Relaxed structures from a DFT study of these cases:
- a 2-atom Ta cluster on bare RuO2(110)
- a single Ta adatom on bare RuO2(110)
- a 3-atom Ta cluster on bare RuO2(110)

They can include metastable forms and reference structures, such as a clean host or a free molecule. Learned potentials proposed many of the starting structures, and made any amorphous part.

A slab (O72Ru36Ta, net moment 3.1 μB), relaxed in PBEsol with the first 36 atoms held:
109
Lattice="11.253 0 0 -4.1649 10.4539 0 0 0 27.3" pbc="T T F"
O 0 0 2
O 8.684 1.742 2
O 6.114 3.484 2
O 3.544 5.227 2
O 0.975 6.969 2
O -1.595 8.711 2
O 2.367 0.725 3.229
Ru 4.342 0.871 3.229
Ru 9.968 0.871 3.229
O 6.316 1.017 3.229
O -0.202 2.467 3.229
Ru 1.772 2.613 3.229
Ru 7.399 2.613 3.229
O 3.747 2.759 3.229
O 8.481 4.21 3.229
Ru -0.797 4.356 3.229
Ru 4.829 4.356 3.229
O 1.177 4.502 3.229
O 5.912 5.952 3.229
Ru 2.259 6.098 3.229
Ru 7.886 6.098 3.229
O -1.393 6.244 3.229
O 3.342 7.694 3.229
Ru -0.31 7.84 3.229
Ru 5.316 7.84 3.229
O 7.291 7.986 3.229
O 0.772 9.437 3.229
Ru -2.88 9.582 3.229
Ru 2.747 9.582 3.229
O 4.721 9.728 3.229
O 0 0 4.457
O 8.684 1.742 4.457
O 6.114 3.484 4.457
O 3.544 5.227 4.457
O 0.975 6.969 4.457
O -1.595 8.711 4.457
O 4.351 0.882 5.114
O 1.779 2.621 5.113
O -0.794 4.364 5.113
O 7.893 6.11 5.114
O 5.363 7.879 5.095
O 2.766 9.64 5.094
O 2.974 7.151 6.239
Ru 4.127 8.852 6.235
Ru 3.061 1.745 6.324
Ru 0.493 3.493 6.325
Ru -2.081 5.232 6.325
Ru 6.597 6.957 6.326
Ru 1.452 10.446 6.326
Ru 0.028 0.018 6.398
O 1.985 0.136 6.382
O 6.719 1.6 6.398
Ru 8.69 1.774 6.399
O -0.589 1.896 6.37
O 4.137 3.35 6.403
Ru 6.109 3.484 6.418
O 8.075 3.637 6.381
O 1.581 5.097 6.361
Ru 3.546 5.202 6.353
O 5.506 5.357 6.368
O -0.988 6.825 6.404
Ru 0.951 6.961 6.353
O 7.684 8.575 6.397
Ru -1.594 8.706 6.418
O 0.37 8.839 6.368
O 5.169 10.388 6.368
O 4.342 0.858 7.54
O 1.777 2.619 7.543
O -0.794 4.362 7.543
O 7.873 6.093 7.54
O 5.262 7.801 7.592
O 2.731 9.518 7.592
Ru 3.18 7.456 8.162
O 0.002 0.001 8.322
O 8.684 1.745 8.323
O 6.095 3.505 8.362
O -1.568 8.7 8.362
O 3.485 5.442 8.453
O 1.195 6.994 8.452
Ru 4.332 0.861 9.409
Ru 1.761 2.554 9.406
Ru -0.848 4.323 9.406
Ru 7.881 6.085 9.409
O 2.379 0.723 9.533
O -0.202 2.468 9.536
O 8.475 4.219 9.534
Ru 9.956 0.852 9.627
O 6.303 0.967 9.567
Ru 7.405 2.593 9.61
O 3.717 2.75 9.562
O -1.389 6.213 9.561
Ru 5.336 7.845 9.554
O 7.25 7.955 9.568
Ru -2.9 9.58 9.609
Ru 2.744 9.602 9.555
O 4.706 9.706 9.616
Ru 4.839 4.347 9.687
O 1.117 4.413 9.686
O 5.933 5.961 9.663
Ru -0.321 7.846 9.687
O 0.773 9.46 9.662
Ta 2.165 5.955 10.169
O 3.365 7.728 10.177
O -0.002 0.006 10.72
O 8.691 1.742 10.72
O 6.123 3.445 10.697
O -1.635 8.705 10.696
O 3.522 5.075 11.07
O 0.844 6.892 11.068

A slab (O72Ru36Ta, net moment 5.7 μB), relaxed in PBEsol with the first 36 atoms held:
109
Lattice="11.253 0 0 -4.1649 10.4539 0 0 0 27.3" pbc="T T F"
O 0 0 2
O 8.684 1.742 2
O 6.114 3.484 2
O 3.544 5.227 2
O 0.975 6.969 2
O -1.595 8.711 2
O 2.367 0.725 3.229
Ru 4.342 0.871 3.229
Ru 9.968 0.871 3.229
O 6.316 1.017 3.229
O -0.202 2.467 3.229
Ru 1.772 2.613 3.229
Ru 7.399 2.613 3.229
O 3.747 2.759 3.229
O 8.481 4.21 3.229
Ru -0.797 4.356 3.229
Ru 4.829 4.356 3.229
O 1.177 4.502 3.229
O 5.912 5.952 3.229
Ru 2.259 6.098 3.229
Ru 7.886 6.098 3.229
O -1.393 6.244 3.229
O 3.342 7.694 3.229
Ru -0.31 7.84 3.229
Ru 5.316 7.84 3.229
O 7.291 7.986 3.229
O 0.772 9.437 3.229
Ru -2.88 9.582 3.229
Ru 2.747 9.582 3.229
O 4.721 9.728 3.229
O 0 0 4.457
O 8.684 1.742 4.457
O 6.114 3.484 4.457
O 3.544 5.227 4.457
O 0.975 6.969 4.457
O -1.595 8.711 4.457
O 4.351 0.882 5.113
O 1.781 2.622 5.111
O -0.792 4.366 5.111
O 7.893 6.11 5.113
O 5.359 7.873 5.093
O 2.762 9.634 5.093
O 2.975 7.153 6.235
Ru 4.127 8.852 6.234
Ru 3.062 1.746 6.324
Ru 0.493 3.492 6.322
Ru -2.08 5.233 6.324
Ru 6.598 6.958 6.323
Ru 1.452 10.446 6.323
Ru 0.027 0.018 6.399
O 1.986 0.135 6.383
O 6.72 1.602 6.4
Ru 8.69 1.773 6.399
O -0.589 1.897 6.371
O 4.137 3.352 6.402
Ru 6.108 3.485 6.42
O 8.075 3.637 6.383
O 1.58 5.097 6.366
Ru 3.544 5.204 6.355
O 5.505 5.358 6.372
O -0.986 6.826 6.401
Ru 0.953 6.961 6.356
O 7.685 8.577 6.4
Ru -1.592 8.706 6.42
O 0.371 8.839 6.372
O 5.169 10.388 6.367
O 4.344 0.86 7.537
O 1.777 2.619 7.54
O -0.793 4.362 7.54
O 7.875 6.096 7.537
O 5.264 7.802 7.589
O 2.731 9.519 7.589
Ru 3.178 7.453 8.159
O -0.001 0 8.324
O 8.685 1.741 8.324
O 6.095 3.506 8.363
O -1.568 8.703 8.363
O 3.482 5.439 8.453
O 1.194 6.99 8.452
Ru 4.332 0.86 9.408
Ru 1.759 2.554 9.404
Ru -0.847 4.321 9.404
Ru 7.879 6.084 9.408
O 2.377 0.723 9.528
O -0.204 2.465 9.537
O 8.476 4.218 9.528
Ru 5.335 7.846 9.549
Ru 2.745 9.602 9.55
Ru 9.957 0.853 9.631
O 6.303 0.968 9.556
Ru 7.406 2.597 9.606
O 3.716 2.748 9.553
O -1.392 6.211 9.553
O 7.25 7.955 9.556
Ru -2.898 9.583 9.606
O 4.706 9.707 9.625
Ru 4.836 4.348 9.686
O 1.116 4.411 9.691
O 5.934 5.96 9.658
Ru -0.32 7.844 9.685
O 0.771 9.461 9.658
Ta 2.164 5.956 10.168
O 3.365 7.729 10.172
O 11.248 0.003 10.719
O 8.688 1.738 10.719
O 6.117 3.439 10.692
O -1.638 8.697 10.692
O 3.521 5.076 11.069
O 0.845 6.892 11.067

A slab (O72Ru36Ta, net moment 6.8 μB), relaxed in r2SCAN+rVV10 with the first 36 atoms held:
109
Lattice="11.253 0 0 -4.1649 10.4539 0 0 0 27.3" pbc="T T F"
O 0 0 2
O 8.684 1.742 2
O 6.114 3.484 2
O 3.544 5.227 2
O 0.975 6.969 2
O -1.595 8.711 2
O 2.367 0.725 3.229
Ru 4.342 0.871 3.229
Ru 9.968 0.871 3.229
O 6.316 1.017 3.229
O -0.202 2.467 3.229
Ru 1.772 2.613 3.229
Ru 7.399 2.613 3.229
O 3.747 2.759 3.229
O 8.481 4.21 3.229
Ru -0.797 4.356 3.229
Ru 4.829 4.356 3.229
O 1.177 4.502 3.229
O 5.912 5.952 3.229
Ru 2.259 6.098 3.229
Ru 7.886 6.098 3.229
O -1.393 6.244 3.229
O 3.342 7.694 3.229
Ru -0.31 7.84 3.229
Ru 5.316 7.84 3.229
O 7.291 7.986 3.229
O 0.772 9.437 3.229
Ru -2.88 9.582 3.229
Ru 2.747 9.582 3.229
O 4.721 9.728 3.229
O 0 0 4.457
O 8.684 1.742 4.457
O 6.114 3.484 4.457
O 3.544 5.227 4.457
O 0.975 6.969 4.457
O -1.595 8.711 4.457
O 4.365 0.881 5.111
O 1.785 2.625 5.105
O -0.791 4.372 5.105
O 7.887 6.123 5.111
O 5.357 7.88 5.092
O 2.769 9.635 5.092
O 2.973 7.151 6.243
Ru 4.133 8.86 6.244
Ru 3.071 1.748 6.335
Ru 0.497 3.499 6.33
Ru -2.082 5.242 6.335
Ru 6.597 6.974 6.344
Ru 1.468 10.452 6.344
Ru 0.033 0.028 6.419
O 1.995 0.154 6.382
O 6.723 1.599 6.418
Ru 8.698 1.783 6.419
O -0.577 1.915 6.368
O 4.139 3.348 6.421
Ru 6.12 3.493 6.439
O 8.089 3.652 6.383
O 1.576 5.09 6.377
Ru 3.55 5.202 6.364
O 5.516 5.375 6.378
O -0.991 6.826 6.421
Ru 0.949 6.966 6.364
O 7.681 8.579 6.418
Ru -1.589 8.72 6.439
O 0.383 8.856 6.378
O 5.17 10.39 6.382
O 4.354 0.866 7.576
O 1.783 2.627 7.57
O -0.789 4.371 7.57
O 7.877 6.108 7.576
O 5.261 7.815 7.658
O 2.744 9.522 7.658
Ru 3.205 7.493 8.165
O 0.018 0.04 8.345
O 8.715 1.774 8.345
O 6.13 3.542 8.381
O -1.548 8.748 8.381
O 3.501 5.484 8.454
O 1.229 7.024 8.453
Ru 4.36 0.903 9.431
Ru 1.786 2.596 9.423
Ru -0.818 4.362 9.423
Ru 7.91 6.127 9.431
O 2.403 0.766 9.635
O 6.333 1.023 9.616
O -0.179 2.501 9.613
O 3.753 2.795 9.57
O 8.506 4.258 9.634
O -1.361 6.263 9.57
Ru 5.37 7.891 9.606
O 7.29 8.004 9.615
Ru 2.774 9.651 9.607
Ru 9.985 0.895 9.677
Ru 7.432 2.626 9.669
Ru 4.872 4.387 9.702
O 1.151 4.463 9.691
O 5.962 5.989 9.729
Ru -0.297 7.892 9.702
O 0.788 9.497 9.73
Ru -2.88 9.618 9.669
O 4.734 9.747 9.661
Ta 2.194 6 10.184
O 3.376 7.745 10.197
O -0.001 0.026 10.802
O 8.708 1.75 10.802
O 6.135 3.45 10.77
O -1.635 8.717 10.77
O 3.535 5.103 11.086
O 0.863 6.915 11.085

A slab (O72Ru36Ta, net moment 7.2 μB), relaxed in RPBE with the first 36 atoms held:
109
Lattice="11.253 0 0 -4.1649 10.4539 0 0 0 27.3" pbc="T T F"
O 0 0 2
O 8.684 1.742 2
O 6.114 3.484 2
O 3.544 5.227 2
O 0.975 6.969 2
O -1.595 8.711 2
O 2.367 0.725 3.229
Ru 4.342 0.871 3.229
Ru 9.968 0.871 3.229
O 6.316 1.017 3.229
O -0.202 2.467 3.229
Ru 1.772 2.613 3.229
Ru 7.399 2.613 3.229
O 3.747 2.759 3.229
O 8.481 4.21 3.229
Ru -0.797 4.356 3.229
Ru 4.829 4.356 3.229
O 1.177 4.502 3.229
O 5.912 5.952 3.229
Ru 2.259 6.098 3.229
Ru 7.886 6.098 3.229
O -1.393 6.244 3.229
O 3.342 7.694 3.229
Ru -0.31 7.84 3.229
Ru 5.316 7.84 3.229
O 7.291 7.986 3.229
O 0.772 9.437 3.229
Ru -2.88 9.582 3.229
Ru 2.747 9.582 3.229
O 4.721 9.728 3.229
O 0 0 4.457
O 8.684 1.742 4.457
O 6.114 3.484 4.457
O 3.544 5.227 4.457
O 0.975 6.969 4.457
O -1.595 8.711 4.457
O 5.349 7.865 5.131
O 2.758 9.622 5.131
O 4.35 0.878 5.152
O 1.779 2.617 5.151
O -0.797 4.363 5.151
O 7.889 6.108 5.152
Ru 4.12 8.842 6.306
Ru 3.062 1.741 6.402
O -0.589 1.896 6.443
Ru 0.492 3.49 6.399
O 1.578 5.093 6.43
Ru -2.085 5.231 6.403
Ru 3.544 5.196 6.415
O 5.505 5.358 6.443
Ru 0.946 6.958 6.415
Ru 6.595 6.955 6.405
O 2.973 7.15 6.35
O 0.371 8.839 6.442
Ru 1.451 10.442 6.405
O 5.162 10.379 6.432
Ru 0.024 0.013 6.479
O 1.986 0.136 6.461
O 6.717 1.593 6.477
Ru 8.687 1.769 6.479
O 4.136 3.341 6.468
Ru 6.106 3.481 6.508
O 8.075 3.637 6.461
O -0.996 6.821 6.468
O 7.678 8.571 6.477
Ru -1.595 8.703 6.508
O 4.347 0.857 7.666
O 1.781 2.625 7.664
O -0.789 4.368 7.664
O 7.872 6.098 7.666
O 5.255 7.796 7.733
O 2.728 9.509 7.733
Ru 3.171 7.443 8.302
O 11.248 0 8.448
O 8.686 1.737 8.448
O 6.092 3.51 8.498
O -1.563 8.701 8.498
O 3.478 5.43 8.606
O 1.187 6.983 8.605
Ru 4.337 0.868 9.568
Ru 1.766 2.572 9.556
Ru -0.833 4.334 9.556
Ru 7.886 6.092 9.568
O 2.377 0.735 9.705
O 6.309 0.977 9.745
O -0.197 2.475 9.707
O 3.723 2.762 9.729
O 8.487 4.222 9.705
O -1.381 6.222 9.729
Ru 5.34 7.849 9.725
O 7.257 7.965 9.745
Ru 2.747 9.608 9.725
Ru 9.963 0.864 9.817
Ru 7.416 2.605 9.789
Ru -2.894 9.595 9.789
O 4.711 9.714 9.808
O 1.132 4.435 9.897
Ru 4.84 4.353 9.884
O 5.938 5.96 9.862
Ru -0.316 7.849 9.883
O 0.77 9.465 9.862
Ta 2.18 5.979 10.422
O 3.364 7.727 10.374
O -0.004 0.015 10.94
O 8.7 1.744 10.94
O 6.125 3.432 10.921
O -1.648 8.702 10.921
O 3.518 5.077 11.348
O 0.847 6.889 11.346

A slab (O72Ru36Ta2, net moment 1.7 μB), relaxed in PBEsol with the first 36 atoms held:
110
Lattice="11.253 0 0 -4.1649 10.4539 0 0 0 27.3" pbc="T T F"
O 0 0 2
O 8.684 1.742 2
O 6.114 3.484 2
O 3.544 5.227 2
O 0.975 6.969 2
O -1.595 8.711 2
O 2.367 0.725 3.229
Ru 4.342 0.871 3.229
Ru 9.968 0.871 3.229
O 6.316 1.017 3.229
O -0.202 2.467 3.229
Ru 1.772 2.613 3.229
Ru 7.399 2.613 3.229
O 3.747 2.759 3.229
O 8.481 4.21 3.229
Ru -0.797 4.356 3.229
Ru 4.829 4.356 3.229
O 1.177 4.502 3.229
O 5.912 5.952 3.229
Ru 2.259 6.098 3.229
Ru 7.886 6.098 3.229
O -1.393 6.244 3.229
O 3.342 7.694 3.229
Ru -0.31 7.84 3.229
Ru 5.316 7.84 3.229
O 7.291 7.986 3.229
O 0.772 9.437 3.229
Ru -2.88 9.582 3.229
Ru 2.747 9.582 3.229
O 4.721 9.728 3.229
O 0 0 4.457
O 8.684 1.742 4.457
O 6.114 3.484 4.457
O 3.544 5.227 4.457
O 0.975 6.969 4.457
O -1.595 8.711 4.457
O 4.349 0.891 5.113
O 1.781 2.616 5.116
O -0.796 4.351 5.123
O 7.897 6.083 5.123
O 5.319 7.828 5.117
O 2.713 9.574 5.105
O 5.164 10.247 6.239
Ru 3.059 1.748 6.336
Ru 8.823 1.699 6.306
O -0.509 1.859 6.333
Ru 0.511 3.498 6.337
Ru 6.032 3.559 6.344
O 5.487 5.43 6.338
Ru 6.638 6.985 6.336
Ru 3.943 8.631 6.286
O 0.367 8.839 6.342
Ru 1.42 10.435 6.34
O 2.015 0.134 6.405
O 4.101 3.371 6.351
O 1.575 5.091 6.388
Ru -2.053 5.25 6.356
Ru 3.532 5.237 6.41
O -0.987 6.834 6.373
Ru 0.963 6.96 6.371
O 2.908 7.071 6.369
O 7.733 8.564 6.413
Ru -1.567 8.703 6.425
Ru -4.071 10.444 6.371
O 6.737 1.596 6.502
O 8.106 3.62 6.498
O 2.626 9.502 7.525
O 4.358 0.897 7.559
O 1.783 2.609 7.578
O -0.795 4.319 7.575
O 7.899 6.093 7.569
O 5.393 7.895 7.641
Ru 7.48 2.565 8.143
Ru 5.175 9.864 8.173
O 5.905 3.699 8.315
O 1.013 7.002 8.276
O 3.561 5.282 8.38
O -1.499 8.715 8.386
O 9.107 1.393 8.5
O 0.036 0.038 8.564
Ru 4.413 0.926 9.431
Ru 1.851 2.669 9.449
Ru -0.718 4.417 9.441
Ru 7.96 6.098 9.449
Ru 2.896 9.61 9.441
O 6.54 1.274 9.536
O 8.364 3.945 9.533
O 1.208 4.553 9.546
O 2.467 0.762 9.611
O 3.764 2.779 9.586
O -1.327 6.227 9.568
Ru 2.235 6.209 9.648
O 3.415 7.75 9.624
Ru 5.41 7.804 9.615
O 0.954 9.529 9.606
Ru 4.779 4.445 9.687
O 5.986 5.993 9.684
Ru -0.107 7.828 9.654
O 7.413 7.947 9.695
Ru -2.695 9.532 9.715
O -0.106 2.591 9.999
O 4.804 9.717 10.188
Ta 10.295 0.908 10.271
Ta 7.43 2.641 10.644
O 3.509 5.308 10.74
O -1.373 8.693 10.719
O 1.046 6.999 10.937
O -3.861 10.424 11.178
O 6.02 3.589 11.265
O 8.916 1.738 11.44

A slab (O72Ru36Ta2, net moment 3.2 μB), relaxed in PBEsol with the first 36 atoms held:
110
Lattice="11.253 0 0 -4.1649 10.4539 0 0 0 27.3" pbc="T T F"
O 0 0 2
O 8.684 1.742 2
O 6.114 3.484 2
O 3.544 5.227 2
O 0.975 6.969 2
O -1.595 8.711 2
O 2.367 0.725 3.229
Ru 4.342 0.871 3.229
Ru 9.968 0.871 3.229
O 6.316 1.017 3.229
O -0.202 2.467 3.229
Ru 1.772 2.613 3.229
Ru 7.399 2.613 3.229
O 3.747 2.759 3.229
O 8.481 4.21 3.229
Ru -0.797 4.356 3.229
Ru 4.829 4.356 3.229
O 1.177 4.502 3.229
O 5.912 5.952 3.229
Ru 2.259 6.098 3.229
Ru 7.886 6.098 3.229
O -1.393 6.244 3.229
O 3.342 7.694 3.229
Ru -0.31 7.84 3.229
Ru 5.316 7.84 3.229
O 7.291 7.986 3.229
O 0.772 9.437 3.229
Ru -2.88 9.582 3.229
Ru 2.747 9.582 3.229
O 4.721 9.728 3.229
O 0 0 4.457
O 8.684 1.742 4.457
O 6.114 3.484 4.457
O 3.544 5.227 4.457
O 0.975 6.969 4.457
O -1.595 8.711 4.457
O 4.347 0.888 5.113
O 1.78 2.615 5.115
O -0.799 4.35 5.121
O 7.898 6.082 5.121
O 5.319 7.827 5.114
O 2.71 9.573 5.104
O 5.162 10.245 6.231
Ru 3.058 1.748 6.336
Ru 8.822 1.698 6.307
O -0.51 1.858 6.334
Ru 0.51 3.498 6.335
Ru 6.032 3.558 6.346
O 5.484 5.428 6.34
Ru 6.638 6.985 6.334
Ru 3.943 8.63 6.283
O 0.366 8.84 6.343
Ru 1.42 10.435 6.339
O 2.012 0.133 6.405
O 4.101 3.373 6.352
O 1.574 5.091 6.387
Ru -2.054 5.249 6.354
Ru 3.529 5.239 6.411
O -0.988 6.835 6.37
Ru 0.961 6.96 6.37
O 2.906 7.073 6.369
O 7.733 8.565 6.41
Ru -1.567 8.703 6.428
Ru -4.074 10.443 6.375
O 6.735 1.596 6.498
O 8.107 3.619 6.496
O 2.635 9.51 7.524
O 4.356 0.896 7.557
O 1.783 2.61 7.574
O -0.796 4.321 7.572
O 7.897 6.092 7.565
O 5.391 7.896 7.634
Ru 7.477 2.565 8.14
Ru 5.174 9.87 8.166
O 5.901 3.695 8.317
O 1.009 7.003 8.274
O 3.555 5.282 8.379
O -1.502 8.713 8.387
O 9.105 1.398 8.502
O 0.03 0.039 8.565
Ru 4.409 0.925 9.429
Ru 1.847 2.67 9.444
Ru -0.718 4.416 9.436
Ru 7.957 6.098 9.446
Ru 2.889 9.609 9.443
O 6.535 1.273 9.534
O 8.36 3.945 9.533
O 1.208 4.555 9.536
O 2.46 0.76 9.602
O 3.759 2.778 9.577
O -1.33 6.223 9.562
Ru 2.228 6.211 9.648
O 3.409 7.748 9.616
Ru 5.406 7.804 9.604
O 0.95 9.527 9.597
Ru 4.771 4.446 9.683
O 5.98 5.994 9.669
Ru -0.108 7.821 9.654
O 7.409 7.947 9.688
Ru -2.697 9.529 9.714
O -0.107 2.591 10.007
O 4.804 9.717 10.178
Ta 10.289 0.911 10.274
Ta 7.424 2.642 10.64
O 3.502 5.309 10.74
O -1.374 8.689 10.717
O 1.044 6.998 10.944
O -3.866 10.423 11.176
O 6.013 3.589 11.263
O 8.908 1.736 11.44

A slab (O72Ru36Ta2, net moment 6.8 μB), relaxed in r2SCAN+rVV10 with the first 36 atoms held:
110
Lattice="11.253 0 0 -4.1649 10.4539 0 0 0 27.3" pbc="T T F"
O 0 0 2
O 8.684 1.742 2
O 6.114 3.484 2
O 3.544 5.227 2
O 0.975 6.969 2
O -1.595 8.711 2
O 2.367 0.725 3.229
Ru 4.342 0.871 3.229
Ru 9.968 0.871 3.229
O 6.316 1.017 3.229
O -0.202 2.467 3.229
Ru 1.772 2.613 3.229
Ru 7.399 2.613 3.229
O 3.747 2.759 3.229
O 8.481 4.21 3.229
Ru -0.797 4.356 3.229
Ru 4.829 4.356 3.229
O 1.177 4.502 3.229
O 5.912 5.952 3.229
Ru 2.259 6.098 3.229
Ru 7.886 6.098 3.229
O -1.393 6.244 3.229
O 3.342 7.694 3.229
Ru -0.31 7.84 3.229
Ru 5.316 7.84 3.229
O 7.291 7.986 3.229
O 0.772 9.437 3.229
Ru -2.88 9.582 3.229
Ru 2.747 9.582 3.229
O 4.721 9.728 3.229
O 0 0 4.457
O 8.684 1.742 4.457
O 6.114 3.484 4.457
O 3.544 5.227 4.457
O 0.975 6.969 4.457
O -1.595 8.711 4.457
O 4.356 0.86 5.117
O 1.773 2.608 5.11
O -0.807 4.351 5.118
O 7.885 6.089 5.122
O 5.306 7.806 5.094
O 2.719 9.561 5.101
Ru 3.06 1.726 6.34
Ru 8.807 1.708 6.309
O -0.522 1.86 6.341
O 4.084 3.355 6.331
Ru 0.496 3.491 6.343
Ru 3.948 8.576 6.256
O 5.151 10.238 6.266
O 2.005 0.135 6.423
Ru 6.015 3.558 6.355
O 1.549 5.074 6.403
Ru -2.068 5.25 6.367
Ru 3.511 5.223 6.431
O 5.468 5.43 6.353
O -1.002 6.823 6.39
Ru 0.949 6.954 6.415
Ru 6.616 6.986 6.357
O 2.893 7.061 6.392
O 7.71 8.559 6.411
Ru -1.578 8.701 6.438
O 0.388 8.843 6.404
Ru -4.09 10.44 6.37
Ru 1.457 10.424 6.363
O 6.725 1.601 6.482
O 8.092 3.626 6.512
O 4.376 0.895 7.584
O 1.773 2.6 7.591
O -0.816 4.309 7.605
O 7.869 6.088 7.603
O 5.342 7.884 7.687
O 2.833 9.631 7.653
Ru 7.423 2.563 8.141
Ru 4.979 9.9 8.198
O 5.848 3.676 8.32
O 0.979 6.968 8.341
O 3.523 5.245 8.401
O -1.57 8.669 8.384
O 9.013 1.416 8.506
O 6.934 10.43 8.556
Ru 4.345 0.89 9.455
Ru 1.805 2.624 9.455
O 8.304 3.926 9.538
Ru -0.779 4.369 9.473
Ru 7.87 6.072 9.472
O 2.392 0.709 9.582
O 6.482 1.288 9.571
O 1.163 4.5 9.602
O 0.848 9.504 9.632
Ru 2.778 9.589 9.606
O 3.721 2.763 9.7
Ru 4.742 4.415 9.725
O 5.906 5.954 9.737
Ru 2.232 6.13 9.705
O -1.418 6.19 9.668
O 3.356 7.719 9.729
Ru -0.272 7.825 9.696
Ru 5.332 7.795 9.651
O 7.325 7.933 9.721
Ru -2.799 9.509 9.713
O -0.157 2.523 9.942
Ta 10.248 0.85 10.315
O 4.75 9.738 10.27
Ta 7.386 2.632 10.661
O -1.456 8.688 10.835
O 3.448 5.282 10.858
O 0.97 6.979 10.858
O 6.015 3.58 11.338
O -3.905 10.43 11.253
O 8.889 1.757 11.455

A slab (O72Ru36Ta2, net moment 3.6 μB), relaxed in RPBE with the first 36 atoms held:
110
Lattice="11.253 0 0 -4.1649 10.4539 0 0 0 27.3" pbc="T T F"
O 0 0 2
O 8.684 1.742 2
O 6.114 3.484 2
O 3.544 5.227 2
O 0.975 6.969 2
O -1.595 8.711 2
O 2.367 0.725 3.229
Ru 4.342 0.871 3.229
Ru 9.968 0.871 3.229
O 6.316 1.017 3.229
O -0.202 2.467 3.229
Ru 1.772 2.613 3.229
Ru 7.399 2.613 3.229
O 3.747 2.759 3.229
O 8.481 4.21 3.229
Ru -0.797 4.356 3.229
Ru 4.829 4.356 3.229
O 1.177 4.502 3.229
O 5.912 5.952 3.229
Ru 2.259 6.098 3.229
Ru 7.886 6.098 3.229
O -1.393 6.244 3.229
O 3.342 7.694 3.229
Ru -0.31 7.84 3.229
Ru 5.316 7.84 3.229
O 7.291 7.986 3.229
O 0.772 9.437 3.229
Ru -2.88 9.582 3.229
Ru 2.747 9.582 3.229
O 4.721 9.728 3.229
O 0 0 4.457
O 8.684 1.742 4.457
O 6.114 3.484 4.457
O 3.544 5.227 4.457
O 0.975 6.969 4.457
O -1.595 8.711 4.457
O 5.328 7.84 5.15
O 2.734 9.587 5.149
O 4.359 0.883 5.161
O 1.771 2.598 5.158
O -0.805 4.346 5.165
O 7.888 6.083 5.168
Ru 3.063 1.741 6.424
Ru 8.802 1.713 6.368
O -0.519 1.852 6.392
O 4.091 3.368 6.402
Ru 0.501 3.486 6.415
Ru 6.025 3.56 6.405
O 1.566 5.083 6.446
Ru -2.064 5.252 6.441
O 5.476 5.437 6.414
O -0.994 6.829 6.45
Ru 0.962 6.96 6.432
Ru 6.631 6.987 6.427
O 2.913 7.082 6.435
Ru 3.972 8.622 6.357
O 0.384 8.845 6.445
O 5.175 10.247 6.384
Ru -4.069 10.443 6.368
Ru 1.441 10.438 6.432
O 2.023 0.131 6.489
Ru 3.522 5.238 6.484
O 7.729 8.565 6.491
Ru -1.564 8.701 6.547
O 6.728 1.606 6.574
O 8.095 3.625 6.588
O 4.353 0.883 7.692
O 1.783 2.6 7.703
O -0.808 4.321 7.697
O 7.882 6.082 7.707
O 2.725 9.579 7.693
O 5.385 7.909 7.792
Ru 7.445 2.555 8.277
O 5.853 3.667 8.43
O 0.993 6.974 8.383
Ru 5.099 9.933 8.353
O 3.515 5.278 8.504
O 9.078 1.463 8.649
O -1.535 8.66 8.571
O 11.162 0.051 8.966
Ru 4.343 0.886 9.594
Ru 1.74 2.633 9.621
Ru -0.715 4.265 9.598
Ru 7.921 6.038 9.621
O 6.489 1.271 9.724
O 8.334 3.894 9.726
O 1.18 4.525 9.709
Ru 2.837 9.607 9.673
O 2.399 0.698 9.811
O 3.672 2.741 9.759
Ru 4.71 4.413 9.829
O 5.927 5.962 9.849
O -1.357 6.086 9.763
Ru 2.178 6.198 9.84
Ru -0.118 7.717 9.843
O 3.366 7.741 9.836
Ru 5.372 7.795 9.789
O 0.912 9.48 9.794
O 7.387 7.896 9.926
Ru -2.702 9.451 10.012
O 4.807 9.73 10.418
O -0.094 2.591 10.632
Ta 10.392 0.801 10.702
Ta 7.421 2.581 10.874
O 3.465 5.271 10.953
O -1.351 8.592 10.998
O 1.028 6.939 11.207
O 6.038 3.513 11.577
O -3.845 10.322 11.706
O 8.837 1.639 11.754
